Relaxed structures from a DFT study of these cases:
- (benzene)(1,3-cyclohexadiene)ruthenium adsorbed on a full inhibitor layer of acetic acid (bound by AcOH + NH2* → C2H3O2* + NH3; 4.3 per nm²) on amorphous Si3N4 with 4.3 NH2 and 4.3 NH per nm²
- the reaction N-H* + Ru(C6H6)(chd) → N-Ru(C6H6)(chd·H)* (Ru(C6H6)(chd) = (benzene)(1,3-cyclohexadiene)ruthenium) at a full inhibitor layer of acetic acid (bound by AcOH + NH2* → C2H3O2* + NH3; 4.3 per nm²) on amorphous Si3N4 with 4.3 NH2 and 4.3 NH per nm²
- the reaction [C2H3O2]* + Ru(C6H6)(chd) → [C2H3O2]Ru(C6H6)* + chd (Ru(C6H6)(chd) = (benzene)(1,3-cyclohexadiene)ruthenium) at a full inhibitor layer of acetic acid (bound by AcOH + NH2* → C2H3O2* + NH3; 4.3 per nm²) on amorphous Si3N4 with 4.3 NH2 and 4.3 NH per nm²
- the reaction Ru(C6H6)(chd) → Ru(C6H6)* + chd (Ru(C6H6)(chd) = (benzene)(1,3-cyclohexadiene)ruthenium) at a full inhibitor layer of acetic acid (bound by AcOH + NH2* → C2H3O2* + NH3; 4.3 per nm²) on amorphous Si3N4 with 4.3 NH2 and 4.3 NH per nm²
- (benzene)(1,3-cyclohexadiene)ruthenium adsorbed on a full inhibitor layer of acetic acid (bound by AcOH + NH2* → C2H3O2* + NH3; 4.3 per nm²), less one molecule per cell, on amorphous Si3N4 with 4.3 NH2 and 4.3 NH per nm²
- the reaction N-H* + Ru(C6H6)(chd) → N-Ru(C6H6)(chd·H)* (Ru(C6H6)(chd) = (benzene)(1,3-cyclohexadiene)ruthenium) at a full inhibitor layer of acetic acid (bound by AcOH + NH2* → C2H3O2* + NH3; 4.3 per nm²), less one molecule per cell, on amorphous Si3N4 with 4.3 NH2 and 4.3 NH per nm²
- the reaction [C2H3O2]* + Ru(C6H6)(chd) → [C2H3O2]Ru(C6H6)* + chd (Ru(C6H6)(chd) = (benzene)(1,3-cyclohexadiene)ruthenium) at a full inhibitor layer of acetic acid (bound by AcOH + NH2* → C2H3O2* + NH3; 4.3 per nm²), less one molecule per cell, on amorphous Si3N4 with 4.3 NH2 and 4.3 NH per nm²
- the reaction Ru(C6H6)(chd) → Ru(C6H6)* + chd (Ru(C6H6)(chd) = (benzene)(1,3-cyclohexadiene)ruthenium) at a full inhibitor layer of acetic acid (bound by AcOH + NH2* → C2H3O2* + NH3; 4.3 per nm²), less one molecule per cell, on amorphous Si3N4 with 4.3 NH2 and 4.3 NH per nm²

They can include metastable forms and reference structures, such as a clean host or a free molecule. Learned potentials proposed many of the starting structures, and made any amorphous part.

A slab (C20H46N42O8RuSi31), relaxed in r2SCAN+rVV10 with the first 39 atoms held:
148
Lattice="10.7284 0 0 0.5929 10.8538 0 0 0 27.5" pbc="T T F"
H 2.188 4.547 6
H 5.754 2.33 6.18
H 10.494 4.261 6.169
H 3.997 7.335 6.398
H 6.981 8.052 6.417
H 3.483 2.948 6.589
H 6.258 10.457 6.727
H 5.228 4.859 6.786
Si 1.007 4.577 6.898
H 1.956 8.568 7.009
H 10.335 1.802 7.178
N 3.734 6.919 7.282
Si 5.192 1.868 7.478
N 3.711 2.662 7.536
N 8.811 6.255 7.483
H 2.967 10.382 7.474
N 5.474 0.144 7.553
H 8.732 0.884 7.605
H 11.187 8.916 7.608
N 0.959 6.191 7.706
Si 7.428 7.49 7.714
N 8.138 0.096 7.828
Si 4.791 5.75 7.882
Si 2.231 7.385 7.867
N 10.335 8.554 8.019
N 1.193 3.546 8.275
Si 10.277 6.88 8.401
N 3.258 10.443 8.433
Si 10.619 2.415 8.501
N 6.178 6.616 8.522
Si 6.697 0.455 8.707
N 6.376 2.136 8.839
Si 2.889 3.427 8.774
Si 9.291 9.658 8.783
Si 8.696 4.95 8.914
N 7.897 8.588 8.904
N 9.094 3.269 8.985
N 3.942 4.813 9.137
N 2.371 7.853 9.543
Si 2.258 0.795 9.617
N 0.537 1.144 9.571
Si 3.48 9.262 9.637
Si 7.49 3.033 9.837
N 9.802 5.958 9.784
N 7.272 4.742 9.888
N 3.086 2.26 9.987
N 4.977 8.642 10.03
Si 6.636 8.918 10.035
Si 6.422 6.2 10.214
N 7.106 10.528 10.34
N 9.644 10.517 10.318
Si 3.937 5.09 10.828
N 3.404 10.559 10.814
Si 10.517 0.273 10.909
Si 1.966 7.07 11.102
N 7.045 7.588 11.084
N 5.011 6.291 11.238
N 2.305 5.342 11.27
Si 10.033 5.747 11.447
N 7.755 2.461 11.463
Si 8.426 10.316 11.511
Si 3.667 2.451 11.603
N 4.663 3.792 11.632
Si 4.699 7.942 11.641
N 0.95 9.688 11.627
N 11.109 7.054 11.738
N 10.527 4.106 11.806
N 3.029 7.996 12.147
N 4.737 1.253 12.172
N 10.472 1.367 12.287
Si 9.404 2.783 12.304
Si 1.445 4.227 12.299
Si 4.361 10.707 12.268
Si 10.635 8.56 12.427
N 8.953 8.843 12.378
Si 6.432 1.71 12.487
N 2.217 2.698 12.537
N 8.723 6.006 12.506
Si 7.932 7.48 12.51
H 4.894 4.099 12.574
N 5.261 9.283 12.614
N 7.378 0.364 12.885
Si 2.129 9.362 12.85
Si 1.28 1.403 13.2
H 8.626 5.323 13.26
N 2.918 10.841 13.323
H 5.582 9.164 13.565
H 7.826 10.688 13.733
O 6.234 2.711 13.834
N 8.968 3.332 13.859
O 1.345 4.905 13.866
O 6.956 7.541 13.875
N 0.86 8.776 13.876
O 3.555 5.231 14.113
H 8.16 2.987 14.347
H 9.73 3.542 14.487
C 2.424 5.307 14.547
H 0.966 8.071 14.592
O 0.739 1.836 14.73
H 9.404 0.042 14.912
C 5.766 2.173 15
C 7.017 6.865 15.046
O 5.545 0.995 15.122
H 4.93 6.68 15.284
O 7.956 6.181 15.373
H 9.442 8.529 15.425
O 2.714 2.447 15.623
C 1.517 2.337 15.715
H 4.904 3.963 15.707
C 9.408 10.658 15.788
C 2.099 5.844 15.908
C 5.776 7.082 15.85
H 1.042 6.083 16.019
H 5.613 8.152 15.999
C 5.623 3.219 16.055
H 2.714 6.718 16.118
C 9.087 9.314 16.08
H 6.579 3.731 16.197
H 8.704 1.85 16.496
H 10.762 3.564 16.63
H 2.365 5.077 16.64
C 8.441 0.819 16.702
H 1.529 8.607 16.716
H 5.853 6.578 16.811
C 0.708 2.747 16.907
H 5.277 2.766 16.979
H 10.818 1.91 17.239
C 8.359 8.971 17.253
H 1.556 0.075 17.375
H 8.142 7.936 17.474
H 1.366 3.075 17.707
C 1.235 8.932 17.711
Ru 10.162 10.11 17.843
C 7.687 0.499 17.858
C 1.558 10.291 18.024
C 7.962 10.005 18.137
H 0.745 6.978 18.428
H 7.403 1.276 18.558
C 1.282 7.863 18.784
H 2.321 7.545 18.958
H 7.449 9.755 19.058
C 0.935 10.773 19.212
H 0.42 0.956 19.523
C 10.846 9.796 19.869
C 0.645 8.389 20.078
H 10.55 7.742 20.39
H 10.208 10.167 20.669
H 1.372 8.382 20.902

A slab (C8H32N42O8Si31), relaxed in r2SCAN+rVV10 with the first 39 atoms held:
121
Lattice="10.7284 0 0 0.5929 10.8538 0 0 0 25" pbc="T T F"
H 2.188 4.547 6
H 5.754 2.33 6.18
H 10.494 4.261 6.169
H 3.997 7.335 6.398
H 6.981 8.052 6.418
H 3.483 2.948 6.589
H 6.258 10.457 6.727
H 5.228 4.859 6.786
Si 1.007 4.577 6.898
H 1.956 8.568 7.009
H 10.335 1.802 7.179
N 3.734 6.919 7.282
Si 5.192 1.868 7.478
N 3.711 2.662 7.536
N 8.811 6.255 7.483
H 2.967 10.382 7.474
N 5.474 0.144 7.553
H 8.732 0.884 7.606
H 11.187 8.916 7.608
N 0.959 6.191 7.706
Si 7.428 7.49 7.714
N 8.138 0.096 7.828
Si 4.791 5.75 7.882
Si 2.231 7.385 7.867
N 10.335 8.554 8.019
N 1.193 3.546 8.275
Si 10.277 6.88 8.401
N 3.258 10.443 8.433
Si 10.619 2.415 8.501
N 6.178 6.616 8.522
Si 6.697 0.455 8.707
N 6.376 2.136 8.839
Si 2.889 3.427 8.774
Si 9.291 9.658 8.783
Si 8.696 4.95 8.914
N 7.897 8.588 8.904
N 9.094 3.269 8.985
N 3.942 4.813 9.137
N 2.371 7.853 9.543
Si 2.26 0.797 9.614
N 0.538 1.14 9.564
Si 3.48 9.263 9.637
Si 7.494 3.032 9.833
N 9.801 5.959 9.785
N 7.271 4.74 9.885
N 3.085 2.263 9.992
N 4.977 8.644 10.03
Si 6.637 8.918 10.037
Si 6.421 6.199 10.214
N 7.107 10.53 10.344
N 9.646 10.513 10.317
Si 3.931 5.092 10.829
N 3.407 10.562 10.812
Si 10.522 0.265 10.902
Si 1.959 7.075 11.106
N 7.043 7.587 11.081
N 5.008 6.292 11.235
N 2.3 5.344 11.275
Si 10.028 5.75 11.449
N 7.766 2.457 11.453
Si 8.429 10.322 11.514
Si 3.666 2.452 11.61
N 4.657 3.796 11.634
Si 4.697 7.941 11.64
N 0.951 9.681 11.629
N 11.102 7.057 11.747
N 10.52 4.111 11.809
N 3.028 7.997 12.148
N 4.741 1.256 12.187
N 10.481 1.364 12.269
Si 9.415 2.775 12.297
Si 1.441 4.228 12.304
Si 4.365 10.706 12.262
Si 10.63 8.565 12.443
N 8.947 8.847 12.38
Si 6.443 1.724 12.486
N 2.214 2.699 12.545
N 8.709 6.002 12.501
Si 7.927 7.483 12.508
H 4.909 4.102 12.57
N 5.266 9.282 12.61
N 7.396 0.382 12.891
Si 2.127 9.36 12.857
Si 1.279 1.393 13.193
H 8.602 5.324 13.253
N 2.927 10.837 13.32
H 5.556 9.151 13.569
H 7.837 10.703 13.735
O 6.247 2.768 13.794
N 9.008 3.299 13.88
O 1.321 4.893 13.873
O 6.933 7.522 13.862
N 0.856 8.789 13.886
O 3.517 5.273 14.161
H 9.813 3.616 14.405
H 8.441 2.704 14.464
C 2.379 5.303 14.58
H 0.937 8.107 14.624
O 0.736 1.756 14.734
C 5.865 2.283 15.002
C 7.164 7.004 15.093
O 5.745 1.099 15.216
O 8.224 6.54 15.428
H 5.117 6.574 15.447
H 4.884 4.041 15.631
O 2.659 2.453 15.682
C 1.488 2.18 15.768
C 5.938 7.096 15.947
C 5.672 3.379 15.995
C 2.016 5.785 15.954
H 6.59 3.969 16.064
H 0.949 5.975 16.054
H 5.647 8.144 16.053
H 2.594 6.678 16.192
H 2.309 5.005 16.662
H 10.645 3.082 16.882
H 6.127 6.664 16.925
C 0.667 2.299 17.018
H 5.398 2.964 16.96
H 0.127 1.369 17.199
H 1.303 2.544 17.864

A slab (C8H32N42O8Si31), relaxed in r2SCAN+rVV10 with the first 39 atoms held:
121
Lattice="10.7284 0 0 0.5929 10.8538 0 0 0 25" pbc="T T F"
H 2.188 4.547 6
H 5.754 2.33 6.18
H 10.494 4.261 6.169
H 3.997 7.335 6.398
H 6.981 8.052 6.418
H 3.483 2.948 6.589
H 6.258 10.457 6.727
H 5.228 4.859 6.786
Si 1.007 4.577 6.898
H 1.956 8.568 7.009
H 10.335 1.802 7.179
N 3.734 6.919 7.282
Si 5.192 1.868 7.478
N 3.711 2.662 7.536
N 8.811 6.255 7.483
H 2.967 10.382 7.474
N 5.474 0.144 7.553
H 8.732 0.884 7.606
H 11.187 8.916 7.608
N 0.959 6.191 7.706
Si 7.428 7.49 7.714
N 8.138 0.096 7.828
Si 4.791 5.75 7.882
Si 2.231 7.385 7.867
N 10.335 8.554 8.019
N 1.193 3.546 8.275
Si 10.277 6.88 8.401
N 3.258 10.443 8.433
Si 10.619 2.415 8.501
N 6.178 6.616 8.522
Si 6.697 0.455 8.707
N 6.376 2.136 8.839
Si 2.889 3.427 8.774
Si 9.291 9.658 8.783
Si 8.696 4.95 8.914
N 7.897 8.588 8.904
N 9.094 3.269 8.985
N 3.942 4.813 9.137
N 2.371 7.853 9.543
Si 2.26 0.795 9.617
N 0.539 1.142 9.567
Si 3.483 9.262 9.636
Si 7.49 3.034 9.838
N 9.797 5.962 9.787
N 7.271 4.742 9.883
N 3.085 2.262 9.991
N 4.978 8.637 10.028
Si 6.638 8.917 10.035
Si 6.419 6.197 10.212
N 7.106 10.528 10.34
N 9.645 10.517 10.317
Si 3.934 5.091 10.83
N 3.411 10.559 10.813
Si 10.519 0.273 10.906
Si 1.964 7.07 11.104
N 7.054 7.58 11.077
N 5.011 6.291 11.241
N 2.302 5.341 11.273
Si 10.039 5.74 11.445
N 7.754 2.48 11.468
Si 8.425 10.316 11.512
Si 3.672 2.451 11.607
N 4.661 3.795 11.63
Si 4.694 7.941 11.639
N 0.954 9.688 11.626
N 11.109 7.053 11.745
N 10.522 4.102 11.807
N 3.028 7.997 12.146
N 4.744 1.255 12.181
N 10.486 1.368 12.279
Si 9.398 2.761 12.321
Si 1.44 4.224 12.304
Si 4.372 10.706 12.263
Si 10.639 8.564 12.432
N 8.958 8.846 12.374
Si 6.445 1.723 12.506
N 2.223 2.7 12.547
N 8.718 5.996 12.504
Si 7.942 7.484 12.496
H 4.909 4.098 12.569
N 5.264 9.277 12.609
N 7.364 0.354 12.875
Si 2.133 9.364 12.851
Si 1.288 1.397 13.193
N 2.929 10.839 13.32
H 8.754 5.484 13.379
H 5.636 9.174 13.542
O 6.203 2.763 13.813
H 7.948 10.753 13.773
N 8.944 3.048 13.932
O 1.334 4.897 13.871
O 6.999 7.557 13.89
N 0.864 8.779 13.881
O 3.533 5.27 14.147
H 8.127 3.582 14.176
H 9.667 3.093 14.631
C 2.398 5.292 14.573
H 0.975 8.068 14.588
O 0.739 1.782 14.729
C 5.826 2.24 15.01
C 6.956 6.774 14.988
O 5.708 1.05 15.184
O 7.758 5.9 15.22
H 4.88 6.907 15.305
H 4.92 4.04 15.65
O 2.652 2.444 15.723
C 1.474 2.194 15.781
C 5.795 7.131 15.86
C 5.62 3.3 16.038
C 2.049 5.749 15.961
H 0.981 5.92 16.08
H 5.806 8.2 16.08
H 6.569 3.813 16.218
H 2.614 6.647 16.207
H 2.364 4.963 16.651
H 5.82 6.551 16.777
H 10.584 3.074 16.856
C 0.626 2.316 17.013
H 5.237 2.856 16.951
H 0.108 1.374 17.193
H 1.239 2.585 17.868

A slab (C20H46N42O8RuSi31), relaxed in r2SCAN+rVV10 with the first 39 atoms held:
148
Lattice="10.7284 0 0 0.5929 10.8538 0 0 0 27.5" pbc="T T F"
H 2.188 4.547 6
H 5.754 2.33 6.18
H 10.494 4.261 6.169
H 3.997 7.335 6.398
H 6.981 8.052 6.417
H 3.483 2.948 6.589
H 6.258 10.457 6.727
H 5.228 4.859 6.786
Si 1.007 4.577 6.898
H 1.956 8.568 7.009
H 10.335 1.802 7.178
N 3.734 6.919 7.282
Si 5.192 1.868 7.478
N 3.711 2.662 7.536
N 8.811 6.255 7.483
H 2.967 10.382 7.474
N 5.474 0.144 7.553
H 8.732 0.884 7.605
H 11.187 8.916 7.608
N 0.959 6.191 7.706
Si 7.428 7.49 7.714
N 8.138 0.096 7.828
Si 4.791 5.75 7.882
Si 2.231 7.385 7.867
N 10.335 8.554 8.019
N 1.193 3.546 8.275
Si 10.277 6.88 8.401
N 3.258 10.443 8.433
Si 10.619 2.415 8.501
N 6.178 6.616 8.522
Si 6.697 0.455 8.707
N 6.376 2.136 8.839
Si 2.889 3.427 8.774
Si 9.291 9.658 8.783
Si 8.696 4.95 8.914
N 7.897 8.588 8.904
N 9.094 3.269 8.985
N 3.942 4.813 9.137
N 2.371 7.853 9.543
Si 2.254 0.794 9.613
N 0.536 1.136 9.562
Si 3.474 9.263 9.64
Si 7.488 3.032 9.836
N 9.807 5.962 9.788
N 7.274 4.742 9.891
N 3.081 2.26 9.985
N 4.973 8.646 10.033
Si 6.632 8.92 10.031
Si 6.42 6.201 10.214
N 7.106 10.529 10.339
N 9.645 10.51 10.315
Si 3.931 5.094 10.828
N 3.396 10.562 10.816
Si 10.523 0.254 10.901
Si 1.958 7.082 11.112
N 7.043 7.591 11.078
N 5.01 6.293 11.241
N 2.297 5.347 11.26
N 7.743 2.45 11.459
Si 10.045 5.753 11.453
Si 8.428 10.315 11.508
Si 3.664 2.45 11.597
N 4.66 3.791 11.625
Si 4.693 7.944 11.642
N 0.957 9.672 11.628
N 10.523 4.104 11.803
N 11.11 7.065 11.773
N 4.731 1.249 12.166
N 3.028 8.001 12.154
N 10.467 1.363 12.259
Si 9.396 2.773 12.3
Si 1.443 4.226 12.289
Si 4.353 10.706 12.266
N 8.956 8.848 12.381
Si 6.425 1.701 12.479
N 2.215 2.694 12.536
N 8.73 6.017 12.503
Si 7.938 7.488 12.495
Si 10.645 8.572 12.495
H 4.88 4.099 12.569
N 5.258 9.284 12.618
N 7.369 0.357 12.886
Si 2.121 9.361 12.88
Si 1.264 1.403 13.181
H 8.541 5.334 13.229
N 2.918 10.849 13.335
H 5.594 9.173 13.565
H 7.762 10.661 13.709
O 6.197 2.692 13.839
N 8.939 3.234 13.867
O 1.354 4.891 13.852
O 6.995 7.556 13.886
O 3.58 5.159 14.045
N 0.88 8.789 13.953
H 7.986 3.334 14.171
H 9.576 3.802 14.4
C 2.465 5.229 14.522
O 0.657 1.826 14.679
H 9.445 9.87 14.692
C 6.822 6.684 14.899
C 5.697 2.148 14.98
O 7.445 5.657 15.025
O 5.492 0.96 15.096
H 9.793 7.381 15.071
H 4.803 7.111 15.28
H 4.789 3.931 15.647
C 1.167 2.552 15.678
H 1.773 6.775 15.736
C 9.427 9.462 15.695
O 2.339 2.815 15.795
C 5.75 7.154 15.825
C 2.172 5.761 15.873
C 9.633 8.051 15.912
Ru 0.813 9.07 15.945
C 5.473 3.175 16.037
H 2.864 8.76 16.004
H 5.939 8.188 16.12
H 2.207 0.394 16.244
H 6.415 3.682 16.255
H 10.489 4.004 16.321
H 1.4 5.19 16.376
H 7.871 0.391 16.471
H 3.076 5.78 16.475
H 9.955 2.356 16.592
C 10.823 3.009 16.631
H 5.701 6.509 16.699
C 8.69 10.204 16.673
H 5.053 2.707 16.923
C 9.095 7.456 17.1
C 2.946 8.593 17.138
H 9.181 6.383 17.231
H 3.618 7.739 17.199
C 1.978 0.145 17.285
H 4.52 10.079 17.309
C 1.117 10.58 17.433
H 10.525 0.527 17.495
H 0.497 3.09 17.639
C 1.597 8.276 17.709
C 3.518 9.885 17.7
C 8.212 9.602 17.8
H 2.16 1.06 17.858
C 8.42 8.208 18.016
H 1.376 7.275 18.064
C 0.787 9.37 18.087
H 7.633 10.172 18.518
H 10.586 9.223 18.617
H 3.582 9.8 18.788
H 8.001 7.739 18.9

A slab (C8H32N42O8Si31), relaxed in r2SCAN+rVV10 with the first 39 atoms held:
121
Lattice="10.7284 0 0 0.5929 10.8538 0 0 0 25" pbc="T T F"
H 2.188 4.547 6
H 5.754 2.33 6.18
H 10.494 4.261 6.169
H 3.997 7.335 6.398
H 6.981 8.052 6.418
H 3.483 2.948 6.589
H 6.258 10.457 6.727
H 5.228 4.859 6.786
Si 1.007 4.577 6.898
H 1.956 8.568 7.009
H 10.335 1.802 7.179
N 3.734 6.919 7.282
Si 5.192 1.868 7.478
N 3.711 2.662 7.536
N 8.811 6.255 7.483
H 2.967 10.382 7.474
N 5.474 0.144 7.553
H 8.732 0.884 7.606
H 11.187 8.916 7.608
N 0.959 6.191 7.706
Si 7.428 7.49 7.714
N 8.138 0.096 7.828
Si 4.791 5.75 7.882
Si 2.231 7.385 7.867
N 10.335 8.554 8.019
N 1.193 3.546 8.275
Si 10.277 6.88 8.401
N 3.258 10.443 8.433
Si 10.619 2.415 8.501
N 6.178 6.616 8.522
Si 6.697 0.455 8.707
N 6.376 2.136 8.839
Si 2.889 3.427 8.774
Si 9.291 9.658 8.783
Si 8.696 4.95 8.914
N 7.897 8.588 8.904
N 9.094 3.269 8.985
N 3.942 4.813 9.137
N 2.371 7.853 9.543
Si 2.259 0.795 9.617
N 0.539 1.141 9.566
Si 3.481 9.262 9.636
Si 7.491 3.034 9.837
N 9.798 5.961 9.787
N 7.271 4.742 9.883
N 3.085 2.261 9.99
N 4.977 8.637 10.027
Si 6.636 8.918 10.034
Si 6.42 6.198 10.212
N 7.106 10.528 10.34
N 9.644 10.518 10.316
Si 3.934 5.091 10.829
N 3.41 10.559 10.813
Si 10.519 0.273 10.906
Si 1.963 7.071 11.103
N 7.053 7.582 11.076
N 5.011 6.291 11.24
N 2.302 5.342 11.273
Si 10.039 5.74 11.445
N 7.754 2.479 11.467
Si 8.425 10.316 11.511
Si 3.67 2.451 11.607
N 4.659 3.796 11.632
Si 4.692 7.941 11.638
N 0.952 9.688 11.627
N 11.108 7.052 11.745
N 10.523 4.102 11.808
N 3.027 7.997 12.146
N 4.742 1.254 12.179
N 10.485 1.369 12.277
Si 9.397 2.764 12.32
Si 1.441 4.226 12.304
Si 4.37 10.706 12.265
Si 10.638 8.564 12.432
N 8.957 8.845 12.373
Si 6.441 1.721 12.502
N 2.222 2.701 12.546
N 8.717 5.997 12.503
Si 7.94 7.484 12.495
H 4.9 4.099 12.573
N 5.261 9.277 12.609
N 7.363 0.354 12.874
Si 2.131 9.364 12.852
Si 1.284 1.397 13.191
N 2.928 10.84 13.32
H 8.735 5.468 13.368
H 5.646 9.174 13.537
O 6.202 2.756 13.815
H 7.941 10.75 13.771
N 8.944 3.068 13.927
O 1.336 4.896 13.872
O 7 7.561 13.89
N 0.863 8.779 13.881
O 3.535 5.271 14.149
H 8.098 3.554 14.171
H 9.668 3.164 14.62
C 2.4 5.288 14.577
H 0.977 8.067 14.588
O 0.734 1.778 14.727
C 5.821 2.23 15.01
C 6.943 6.775 14.984
O 5.696 1.041 15.178
O 7.729 5.885 15.214
H 4.87 6.973 15.298
O 2.646 2.44 15.722
H 4.913 4.026 15.659
C 1.471 2.177 15.781
C 5.791 7.154 15.858
C 5.621 3.288 16.041
C 2.048 5.733 15.967
H 0.984 5.94 16.073
H 5.839 8.218 16.1
H 6.568 3.806 16.212
H 2.642 6.604 16.242
H 2.321 4.919 16.644
H 5.792 6.554 16.765
H 10.588 3.038 16.88
C 0.628 2.273 17.02
H 5.248 2.842 16.958
H 0.106 1.33 17.182
H 1.246 2.525 17.878

A slab (C14H38N42O8RuSi31), relaxed in r2SCAN+rVV10 with the first 39 atoms held:
134
Lattice="10.7284 0 0 0.5929 10.8538 0 0 0 27.5" pbc="T T F"
H 2.188 4.547 6
H 5.754 2.33 6.18
H 10.494 4.261 6.169
H 3.997 7.335 6.398
H 6.981 8.052 6.417
H 3.483 2.948 6.589
H 6.258 10.457 6.727
H 5.228 4.859 6.786
Si 1.007 4.577 6.898
H 1.956 8.568 7.009
H 10.335 1.802 7.178
N 3.734 6.919 7.282
Si 5.192 1.868 7.478
N 3.711 2.662 7.536
N 8.811 6.255 7.483
H 2.967 10.382 7.474
N 5.474 0.144 7.553
H 8.732 0.884 7.605
H 11.187 8.916 7.608
N 0.959 6.191 7.706
Si 7.428 7.49 7.714
N 8.138 0.096 7.828
Si 4.791 5.75 7.882
Si 2.231 7.385 7.867
N 10.335 8.554 8.019
N 1.193 3.546 8.275
Si 10.277 6.88 8.401
N 3.258 10.443 8.433
Si 10.619 2.415 8.501
N 6.178 6.616 8.522
Si 6.697 0.455 8.707
N 6.376 2.136 8.839
Si 2.889 3.427 8.774
Si 9.291 9.658 8.783
Si 8.696 4.95 8.914
N 7.897 8.588 8.904
N 9.094 3.269 8.985
N 3.942 4.813 9.137
N 2.371 7.853 9.543
Si 2.258 0.801 9.613
N 0.54 1.13 9.569
Si 3.468 9.27 9.651
Si 7.491 3.036 9.82
N 9.798 5.971 9.78
N 7.271 4.742 9.879
N 3.086 2.266 9.994
N 4.975 8.664 10.039
Si 6.637 8.927 10.037
Si 6.423 6.2 10.215
N 7.126 10.536 10.344
N 9.688 10.465 10.326
Si 3.921 5.092 10.826
N 3.387 10.576 10.827
Si 10.557 0.226 10.931
Si 1.943 7.07 11.096
N 7.015 7.605 11.104
N 5.01 6.282 11.225
N 2.285 5.339 11.262
N 7.756 2.453 11.431
Si 10.013 5.763 11.44
Si 8.449 10.316 11.511
Si 3.654 2.453 11.618
N 4.639 3.799 11.644
Si 4.702 7.93 11.633
N 10.494 4.112 11.759
N 11.091 7.067 11.762
N 0.99 9.696 11.784
N 3.036 7.94 12.121
N 4.732 1.252 12.195
N 10.459 1.381 12.242
Si 9.396 2.784 12.256
Si 1.407 4.234 12.279
Si 4.343 10.705 12.279
N 8.946 8.851 12.381
Si 6.443 1.717 12.463
N 2.196 2.719 12.542
N 8.671 5.992 12.458
Si 7.927 7.496 12.518
Si 10.63 8.575 12.493
H 4.923 4.103 12.571
N 5.239 9.271 12.638
N 7.41 0.39 12.88
Si 2.209 9.214 13.018
Si 1.238 1.425 13.168
H 8.546 5.286 13.182
N 2.312 0.041 13.349
H 5.337 9.096 13.631
H 7.852 10.715 13.727
O 6.243 2.792 13.755
N 8.99 3.318 13.846
O 1.182 4.858 13.841
O 7.038 7.472 13.967
N 0.788 8.653 14
H 9.809 3.674 14.324
H 8.519 2.658 14.449
O 3.309 5.288 14.429
H 0.814 7.79 14.525
O 0.621 1.765 14.686
C 2.136 5.208 14.714
C 5.948 2.328 14.983
C 7.71 7.187 15.107
O 8.918 7.174 15.165
Ru 2.513 9.706 15.226
O 5.97 1.146 15.252
H 5.299 9.054 15.544
H 4.821 4.03 15.565
C 1.225 2.24 15.784
O 2.381 2.583 15.828
C 5.644 3.423 15.947
H 6.521 4.07 16.023
H 0.88 6.379 15.964
H 5.858 6.499 15.955
H 3.63 7.19 16.036
C 1.532 5.509 16.051
C 4.38 9.243 16.083
H 4.099 0.523 16.16
C 6.817 6.901 16.274
H 0.889 4.689 16.356
C 3.456 8.201 16.379
C 4.049 10.57 16.479
H 10.127 2.951 16.632
H 2.297 5.675 16.802
H 6.634 7.831 16.816
C 0.245 2.323 16.921
H 5.391 3.007 16.918
H 7.326 6.219 16.951
H 10.576 1.325 17.114
C 2.259 8.563 17.066
H 1.491 7.822 17.231
C 3.024 10.826 17.45
C 2.118 9.833 17.72
H 0.719 2.723 17.813
H 2.349 0.954 17.895
H 1.273 10.003 18.379
